Relaxed point defects in Al2SbAs (P-4m2)

Each is one defect in a periodic cell, named by the atoms that it adds and removes. Nearby atoms may have rearranged, and its site needn't be the most stable one. Unless it was free, the lattice is the bulk crystal's, which may come from another functional.

One interstitial H atom (Al4As2HSb2, net moment 0.5 μB), relaxed in r2SCAN+rVV10 with the lattice free:
9
Lattice="-4.3186 -3.8538 0.0003 0.0001 -3.8533 6.1752 -0.0003 15.4141 -12.3509" pbc="T T T"
Al -4.314 10.051 -10.517
Sb -4.314 7.741 -6.541
Sb -4.314 3.888 -6.173
Al -4.314 1.578 -4.341
As -2.155 5.815 -3.214
Al -2.046 3.888 -1.729
H -4.314 -3.819 2.717
As -2.155 -1.892 2.962
Al -2.264 -3.819 4.446

One interstitial O atom (Al24As12OSb12, charge -2), relaxed in r2SCAN+rVV10:
49
Lattice="-4.1769 -8.3538 -5.9204 4.1769 -8.3538 5.9204 -8.3538 4.1769 5.9204" pbc="T T T"
Al -4.166 -6.681 -4.071
O -4.155 -8.363 -2.97
As -6.342 -6.194 -2.96
Al -5.823 -8.368 -1.861
Al -2.503 -8.352 -1.861
Al -2.023 -12.58 -1.575
Al -6.267 -4.165 -1.569
Al -2.011 -4.11 -1.54
Sb -8.145 -8.361 -0.148
Sb -0.214 -8.346 -0.109
Sb -4.171 -12.507 -0.014
Sb -8.365 -4.179 0.031
Sb -4.165 -4.196 0.016
Sb -0.009 -12.724 0.123
Sb 0.033 -3.973 0.119
Sb -4.168 -8.345 0.182
Al -0.031 -10.458 1.478
Al -8.31 -6.35 1.544
Al -0.02 -6.235 1.476
Al -8.343 -2.07 1.614
Al -4.212 -2.097 1.603
Al -4.167 -10.464 1.654
Al -4.179 -6.235 1.69
Al 0.023 -1.671 1.848
As 2.041 -10.445 2.909
As -2.149 -2.178 2.949
As -2.061 -10.453 2.978
As -6.273 -10.442 2.955
As -10.338 -6.359 2.963
As -6.281 -6.261 3.01
As -2.052 -6.259 2.972
As -6.276 -2.073 2.995
As -10.375 -1.977 2.993
Al 2.064 -8.342 4.211
Al -6.234 -12.542 4.267
Al -2.075 -8.352 4.311
Al -2.112 -4.196 4.343
Al -6.335 -8.368 4.372
Al -6.37 -4.169 4.372
Al -6.245 0.009 4.416
Sb -4.172 -8.356 5.9
Sb 0.028 -8.36 5.906
Sb -4.222 -4.177 5.927
Al -4.195 -6.269 7.515
Al -0.025 -6.256 7.488
Al -4.175 -2.027 7.453
As -6.293 -2.076 8.806
As -2.09 -6.294 8.864
Sb -4.185 -4.175 11.655

One interstitial O atom (Al24As12OSb12, charge -1, atomic moments summing to 0.5 μB), loosely relaxed in r2SCAN+rVV10:
49
Lattice="-4.1769 -8.3538 -5.9204 4.1769 -8.3538 5.9204 -8.3538 4.1769 5.9204" pbc="T T T"
Al -4.171 -6.697 -4.012
O -4.159 -8.359 -2.943
As -6.349 -6.193 -2.947
Al -5.836 -8.366 -1.834
Al -2.502 -8.351 -1.838
Al -2.064 -12.591 -1.596
Al -6.264 -4.165 -1.557
Al -2.049 -4.097 -1.56
Sb -8.147 -8.36 -0.141
Sb -0.209 -8.343 -0.124
Sb -4.176 -12.508 -0.011
Sb -8.362 -4.177 0.037
Sb -4.166 -4.197 0.024
Sb -0.009 -12.74 0.06
Sb 0.032 -3.962 0.063
Sb -4.169 -8.345 0.195
Al -0.041 -10.468 1.513
Al -8.307 -6.349 1.543
Al -0.036 -6.223 1.518
Al -8.336 -2.065 1.61
Al -4.213 -2.099 1.605
Al -4.157 -10.47 1.652
Al -4.18 -6.236 1.694
Al 0.016 -1.655 1.906
As -6.268 -10.448 2.942
As -2.063 -10.457 2.99
As -10.336 -6.358 2.964
As -6.284 -6.261 3.01
As -2.062 -6.257 2.988
As -2.158 -2.176 2.964
As -6.277 -2.072 2.997
As -10.367 -1.977 2.995
Al -6.198 -12.542 4.247
Al 2.026 -8.341 4.191
Al -6.296 -8.379 4.343
Al -2.068 -8.353 4.318
Al -6.354 -4.169 4.365
Al -2.114 -4.195 4.354
Al -6.212 0.022 4.386
Sb -4.166 -8.357 5.9
Sb 0.029 -8.366 5.912
Sb -4.223 -4.179 5.927
Al -4.168 -2.032 7.444
Al -4.188 -6.269 7.504
Al -0.017 -6.256 7.481
As -6.309 -6.267 8.814
As -2.084 -6.288 8.849
As -6.291 -2.075 8.79
Sb -4.186 -4.174 11.616

One interstitial F atom (Al24As12FSb12, charge +1), loosely relaxed in r2SCAN+rVV10:
49
Lattice="-4.1769 -8.3538 -5.9204 4.1769 -8.3538 5.9204 -8.3538 4.1769 5.9204" pbc="T T T"
As -6.292 -6.295 -3.058
As -2.214 -10.454 -2.952
As -2.21 -6.237 -2.957
Al -6.201 -4.188 -1.759
Al -2.144 -12.531 -1.619
Al -6.303 -8.322 -1.623
Al -2.138 -8.342 -1.604
Al -2.147 -4.163 -1.611
Sb -8.388 -4.191 -0.335
Sb -0.04 -12.509 -0.053
Sb -4.233 -8.344 -0.015
Sb -0.041 -8.331 -0.004
Sb -8.385 -8.135 0.001
Sb -4.234 -4.175 -0.014
Sb -0.059 -4.187 -0.021
Al -0.036 -14.609 1.512
Al -4.221 -10.446 1.548
Al -0.019 -10.425 1.546
Al -4.211 -6.272 1.584
Al -0.058 -6.262 1.595
Al -4.206 -2.072 1.575
Al -0.072 -2.096 1.561
Al -8.393 -5.9 1.857
Al -8.387 -2.458 1.85
F -8.425 -4.166 2.7
As -6.321 -10.43 2.886
As -2.113 -10.435 2.877
As 2.046 -10.45 2.934
As 2.04 -6.251 2.937
As -2.143 -2.073 2.949
As -6.23 -6.287 3.005
As -2.145 -6.272 2.96
As -6.225 -2.056 2.995
Al -6.4 -12.552 4.163
Al -6.29 -8.404 4.314
Al -2.123 -8.391 4.29
Al 2.072 -8.349 4.272
Al -6.293 -4.164 4.343
Al -2.135 -4.171 4.293
Al -6.308 0.038 4.335
Sb -4.204 -8.579 5.918
Sb -0.022 -8.367 5.863
Sb -4.206 -4.169 5.918
Sb -0.052 -4.183 5.886
Al -4.238 -6.36 7.499
Al -0.045 -6.281 7.459
Al -4.241 -1.99 7.51
As -2.14 -6.311 8.799
Sb -4.199 -4.19 11.796

One interstitial N atom (Al24As12NSb12, charge -3), relaxed in r2SCAN+rVV10:
49
Lattice="-4.1769 -8.3538 -5.9204 4.1769 -8.3538 5.9204 -8.3538 4.1769 5.9204" pbc="T T T"
Al -4.163 -6.755 -4.019
N -4.146 -8.365 -2.975
As -6.376 -6.17 -2.961
Al -5.748 -8.374 -1.914
Al -2.557 -8.347 -1.9
Al -2.003 -12.585 -1.576
Al -6.289 -4.17 -1.564
Al -1.994 -4.09 -1.532
Sb -8.12 -8.367 -0.174
Sb -0.233 -8.342 -0.112
Sb -4.172 -12.493 -0.023
Sb -8.386 -4.173 0.043
Sb -4.17 -4.206 0.007
Sb -0.009 -12.751 0.143
Sb 0.045 -3.951 0.133
Sb -4.169 -8.334 0.22
Al -0.038 -10.465 1.465
Al -8.301 -6.37 1.541
Al -0.021 -6.226 1.467
Al -8.351 -2.056 1.626
Al -4.22 -2.113 1.601
Al -4.161 -10.454 1.664
Al -4.172 -6.233 1.71
Al 0.03 -1.615 1.89
As 2.026 -10.441 2.902
As -2.177 -2.21 2.937
As -2.056 -10.457 2.988
As -6.271 -10.446 2.956
As -10.3 -6.389 2.966
As -6.276 -6.256 3.019
As -2.04 -6.259 2.983
As -6.279 -2.075 2.996
As -10.356 -1.931 3.007
Al 2.067 -8.337 4.187
Al -6.25 -12.549 4.258
Al -2.063 -8.354 4.311
Al -2.12 -4.194 4.34
Al -6.344 -8.369 4.377
Al -6.379 -4.167 4.382
Al -6.242 0.008 4.42
Sb -4.167 -8.356 5.892
Sb 0.039 -8.364 5.905
Sb -4.225 -4.183 5.934
Al -4.172 -2.019 7.448
Al -4.207 -6.275 7.519
Al -0.029 -6.243 7.479
As -6.296 -2.072 8.796
As -2.094 -6.301 8.851
Sb -4.198 -4.176 11.618

One interstitial N atom (Al24As12NSb12, charge -1), loosely relaxed in r2SCAN+rVV10:
49
Lattice="-4.1769 -8.3538 -5.9204 4.1769 -8.3538 5.9204 -8.3538 4.1769 5.9204" pbc="T T T"
Al -4.161 -6.732 -3.91
N -4.138 -8.343 -2.952
As -6.38 -6.154 -2.938
Al -5.763 -8.361 -1.886
Al -2.546 -8.343 -1.868
Al -2.073 -12.626 -1.606
Al -6.292 -4.162 -1.533
Al -2.063 -4.054 -1.548
Sb -8.112 -8.363 -0.158
Sb -0.247 -8.335 -0.128
Sb -0.004 -12.819 0.036
Sb -4.18 -12.504 -0.02
Sb -4.18 -4.203 0.031
Sb -8.39 -4.173 0.064
Sb -4.173 -8.343 0.239
Al -0.064 -10.504 1.515
Al -8.302 -6.373 1.548
Al -0.049 -6.19 1.521
Al -4.213 -2.11 1.612
Al -8.337 -2.045 1.625
Al -4.146 -10.473 1.657
Al -4.171 -6.235 1.718
Al 0.033 -1.594 1.991
As -6.265 -10.458 2.924
As -2.061 -10.465 3.005
As -10.297 -6.399 2.986
As -6.286 -6.264 3.022
As -2.053 -6.254 3.001
As -2.176 -2.205 2.968
As -6.281 -2.067 3.008
As -10.331 -1.917 3.026
Al 2.004 -8.341 4.145
Al -6.184 -12.55 4.218
Al -6.276 -8.4 4.327
Al -2.05 -8.354 4.316
Al -6.375 -4.169 4.369
Al -2.129 -4.196 4.359
Al -6.189 0.04 4.382
Sb -4.156 -8.359 5.89
Sb 0.044 -8.371 5.913
Sb -4.243 -4.186 5.929
Sb -8.317 0.282 5.968
Al -4.167 -2.03 7.428
Al -4.194 -6.275 7.498
Al -0.009 -6.247 7.468
As -6.324 -6.27 8.791
As -2.083 -6.297 8.823
As -6.298 -2.075 8.757
Sb -4.192 -4.201 11.538

One interstitial N atom (Al24As12NSb12, charge +1), loosely relaxed in r2SCAN+rVV10:
49
Lattice="-4.1769 -8.3538 -5.9204 4.1769 -8.3538 5.9204 -8.3538 4.1769 5.9204" pbc="T T T"
Al -4.252 -6.503 -4.071
N -2.826 -7.003 -2.974
As -6.388 -6.307 -2.886
Al -2.353 -8.405 -1.849
Al -6.319 -8.406 -1.566
Al -6.322 -4.197 -1.58
Al -2.167 -3.765 -1.606
Al -2.071 -12.592 -1.5
Sb -0.186 -8.33 -0.188
Sb -4.224 -8.404 0.017
Sb -4.197 -4.224 -0.024
Sb -0.063 -0.044 0.018
Sb -8.366 -8.383 0.062
Sb -8.377 -4.199 0.083
Sb 0.024 -12.69 0.172
Al -0.116 -10.412 1.495
Al -0.067 -6.318 1.541
Al -4.218 -10.478 1.622
Al -4.174 -6.314 1.599
Al 0.041 -2.166 1.585
Al -7.927 -2.119 1.583
Al -4.038 -2.13 1.575
Al -8.319 -6.308 1.654
As 2.002 -10.186 2.856
As 2.026 -6.219 2.934
As -6.289 -10.451 3.011
As -2.13 -10.462 2.979
As -10.427 -6.395 2.962
As -6.241 -6.308 3.016
As -2.107 -6.291 2.971
As -6.004 -2.11 3.048
As -2.008 -2.133 2.968
As -9.895 -1.539 2.954
Al -2.096 -8.381 4.329
Al 2.022 -8.227 4.331
Al -2.091 -4.202 4.332
Al -6.226 0.009 4.334
Al -6.297 -12.506 4.395
Al -6.295 -8.396 4.405
Al -6.276 -4.216 4.365
Sb -8.38 -0.049 5.833
Sb -4.174 -4.181 5.945
Sb -0.032 -8.366 5.952
Sb -4.178 -8.336 6.003
Sb -0.026 -4.21 5.956
Al -0.073 -6.282 7.55
Al -4.18 -6.221 7.573
Al -4.203 -2.112 7.562
As -2.116 -6.24 8.95

One interstitial N atom (Al24As12NSb12, charge -2, atomic moments summing to 0.5 μB), loosely relaxed in r2SCAN+rVV10:
49
Lattice="-4.1769 -8.3538 -5.9204 4.1769 -8.3538 5.9204 -8.3538 4.1769 5.9204" pbc="T T T"
Al -4.165 -6.751 -3.96
N -4.147 -8.36 -2.952
As -6.379 -6.164 -2.946
Al -5.757 -8.371 -1.892
Al -2.555 -8.347 -1.879
Al -2.047 -12.605 -1.598
Al -6.29 -4.166 -1.549
Al -2.037 -4.076 -1.544
Sb -8.114 -8.362 -0.168
Sb -0.236 -8.342 -0.123
Sb -4.176 -12.496 -0.019
Sb -4.178 -4.206 0.021
Sb -0.009 -12.777 0.076
Sb -8.386 -4.174 0.054
Sb 0.042 -3.926 0.078
Sb -4.168 -8.337 0.231
Al -0.047 -10.482 1.495
Al -8.3 -6.371 1.542
Al -0.038 -6.21 1.497
Al -8.346 -2.053 1.625
Al -4.218 -2.112 1.605
Al -4.151 -10.46 1.66
Al -4.174 -6.235 1.715
Al 0.027 -1.611 1.946
As -6.265 -10.451 2.939
As 2.031 -10.443 2.891
As -2.057 -10.462 2.996
As -10.299 -6.393 2.973
As -6.282 -6.256 3.021
As -2.047 -6.257 2.992
As -2.18 -2.209 2.954
As -6.28 -2.073 3
As -10.347 -1.928 3.015
Al -6.21 -12.549 4.235
Al 2.028 -8.337 4.168
Al -6.303 -8.383 4.347
Al -2.057 -8.355 4.313
Al -6.372 -4.167 4.379
Al -2.122 -4.196 4.351
Al -6.207 0.021 4.397
Sb -4.159 -8.358 5.892
Sb 0.038 -8.365 5.911
Sb -4.228 -4.184 5.932
Al -4.167 -2.022 7.435
Al -4.2 -6.275 7.508
Al -0.019 -6.243 7.476
As -2.088 -6.298 8.84
As -6.297 -2.074 8.775
Sb -4.195 -4.174 11.579

One interstitial N atom (Al24As12NSb12, atomic moments summing to 0.5 μB), loosely relaxed in r2SCAN+rVV10:
49
Lattice="-4.1769 -8.3538 -5.9204 4.1769 -8.3538 5.9204 -8.3538 4.1769 5.9204" pbc="T T T"
Al -4.229 -6.54 -4.086
As -2.064 -10.551 -2.905
N -2.881 -7.07 -2.946
As -6.379 -6.307 -2.898
Al -2.365 -8.387 -1.774
Al -6.311 -4.197 -1.584
Al -2.115 -3.845 -1.562
Al -2.051 -12.602 -1.498
Al -6.321 -8.386 -1.542
Sb -0.176 -8.324 -0.166
Sb -4.194 -4.225 -0.015
Sb -0.013 -4.17 -0.015
Sb -0.061 -0.06 0.004
Sb -8.387 -8.358 0.061
Sb -4.239 -8.417 0.062
Sb -8.377 -4.186 0.066
Sb 0.033 -12.707 0.184
Al -0.091 -10.424 1.498
Al -0.037 -6.294 1.533
Al -8.01 -2.054 1.526
Al -4.226 -10.488 1.644
Al -4.178 -6.311 1.61
Al -4.06 -2.125 1.584
Al 0.065 -2.139 1.62
Al -8.339 -6.283 1.664
As 2.015 -10.258 2.875
As -2.081 -6.26 2.945
As 2.043 -6.239 2.945
As -9.958 -1.56 2.908
As -6.297 -10.464 3.018
As -2.116 -10.458 2.97
As -6.251 -6.301 3.019
As -6.071 -2.096 3.009
As -2.017 -2.106 2.98
Al -2.064 -8.346 4.29
Al 2.051 -8.276 4.316
Al -6.293 -4.193 4.349
Al -2.085 -4.187 4.331
Al -6.258 0.005 4.342
Al -6.304 -12.529 4.387
Al -6.289 -8.396 4.407
Sb -0.01 -8.376 5.934
Sb -4.121 -8.306 5.906
Sb -4.185 -4.165 5.93
Sb -0.015 -4.212 5.957
Al -0.067 -6.298 7.541
Al -4.189 -6.233 7.534
Al -4.199 -2.099 7.553
As -2.124 -6.257 8.926
